Relaxed structures: CoAl(110) on Ta-ended TaN(0001) (tungsten carbide structure)

The metal film is strained to fit the substrate, and the learned potential PET-MAD placed it. DFT then relaxed the substrate's upper half and the film's two nearest planes, with the rest of the film rigid.

The substrate's slab alone (33 N and 33 Ta atoms), relaxed in r2SCAN+rVV10:
66
Lattice="4.3948 -2.5373 0 5.8596 15.2238 0 0 0 26.1638" pbc="T T F"
N 2.931 -1.691 5.5
N 1.466 0.846 5.5
N 4.396 0.846 5.5
N 2.931 3.383 5.5
N 5.861 3.384 5.5
N 4.396 5.921 5.5
N 7.325 5.921 5.5
N 5.861 8.458 5.5
N 4.396 10.995 5.5
N 7.325 10.995 5.5
N 5.861 13.533 5.5
Ta 0 0 6.539
Ta 2.93 0 6.539
Ta 1.465 2.537 6.539
Ta 4.395 2.537 6.539
Ta 2.93 5.074 6.539
Ta 5.86 5.075 6.539
Ta 4.395 7.612 6.539
Ta 7.325 7.612 6.539
Ta 5.86 10.149 6.539
Ta 8.79 10.149 6.539
Ta 7.325 12.686 6.539
N 2.93 -1.691 8.089
N 1.465 0.846 8.089
N 4.395 0.846 8.089
N 2.93 3.383 8.089
N 5.86 3.383 8.089
N 4.395 5.92 8.089
N 7.325 5.92 8.089
N 5.86 8.458 8.089
N 4.395 10.995 8.089
N 7.325 10.995 8.089
N 5.86 13.532 8.089
Ta 0 -0.001 9.496
Ta 2.93 0 9.496
Ta 1.465 2.537 9.496
Ta 4.394 2.537 9.496
Ta 2.93 5.074 9.496
Ta 5.859 5.074 9.496
Ta 4.394 7.611 9.496
Ta 7.324 7.611 9.496
Ta 5.859 10.149 9.496
Ta 8.789 10.149 9.496
Ta 7.324 12.686 9.496
N 2.93 -1.692 10.913
N 1.465 0.846 10.913
N 4.395 0.846 10.913
N 2.93 3.383 10.913
N 5.86 3.383 10.913
N 4.395 5.92 10.913
N 7.325 5.92 10.913
N 5.86 8.457 10.913
N 4.395 10.995 10.913
N 7.324 10.995 10.913
N 5.86 13.532 10.913
Ta 2.926 -0.003 12.369
Ta 1.461 2.534 12.369
Ta 4.391 2.535 12.369
Ta 2.926 5.071 12.369
Ta 5.856 5.072 12.369
Ta 4.391 7.609 12.369
Ta 7.32 7.609 12.369
Ta 5.856 10.146 12.369
Ta 8.786 10.146 12.369
Ta 7.322 12.684 12.369
Ta 10.251 12.683 12.369

The strained film alone (28 Al and 28 Co atoms), relaxed in r2SCAN+rVV10:
56
Lattice="4.3948 -2.5373 0 5.8596 15.2238 0 0 0 26.1638" pbc="T T F"
Al 2.265 0.331 14.652
Al 1.847 3.231 14.652
Al 5.823 3.593 14.652
Al 5.405 6.493 14.652
Al 4.986 9.393 14.652
Al 8.962 9.755 14.652
Al 8.544 12.655 14.652
Co 4.463 -0.941 14.796
Co 4.045 1.959 14.796
Co 3.626 4.859 14.796
Co 3.208 7.759 14.796
Co 7.184 8.121 14.796
Co 6.765 11.021 14.796
Co 6.347 13.921 14.796
Co 2.474 -1.121 16.713
Al 0.276 0.148 16.675
Al 4.253 0.511 16.675
Co 2.056 1.778 16.713
Co 6.032 2.141 16.713
Al 3.834 3.411 16.675
Co 5.614 5.041 16.713
Al 3.415 6.31 16.675
Al 7.392 6.673 16.675
Co 5.195 7.941 16.713
Al 6.973 9.572 16.675
Co 4.776 10.84 16.713
Co 8.753 11.203 16.713
Al 6.554 12.472 16.675
Co 4.462 -0.94 18.65
Al 2.265 0.329 18.65
Co 4.044 1.96 18.65
Al 1.846 3.229 18.65
Al 5.823 3.591 18.65
Co 3.625 4.86 18.65
Al 5.404 6.491 18.65
Co 3.207 7.76 18.65
Co 7.183 8.122 18.65
Al 4.986 9.391 18.65
Al 8.962 9.753 18.65
Co 6.764 11.022 18.65
Al 8.543 12.653 18.65
Co 6.346 13.922 18.65
Co 2.474 -1.121 20.642
Al 0.277 0.148 20.642
Al 4.253 0.51 20.642
Co 2.056 1.779 20.642
Co 6.032 2.141 20.642
Al 3.835 3.41 20.642
Co 5.613 5.041 20.642
Al 3.416 6.31 20.642
Al 7.392 6.672 20.642
Co 5.195 7.941 20.642
Al 6.974 9.572 20.642
Co 4.776 10.841 20.642
Co 8.752 11.203 20.642
Al 6.555 12.472 20.642
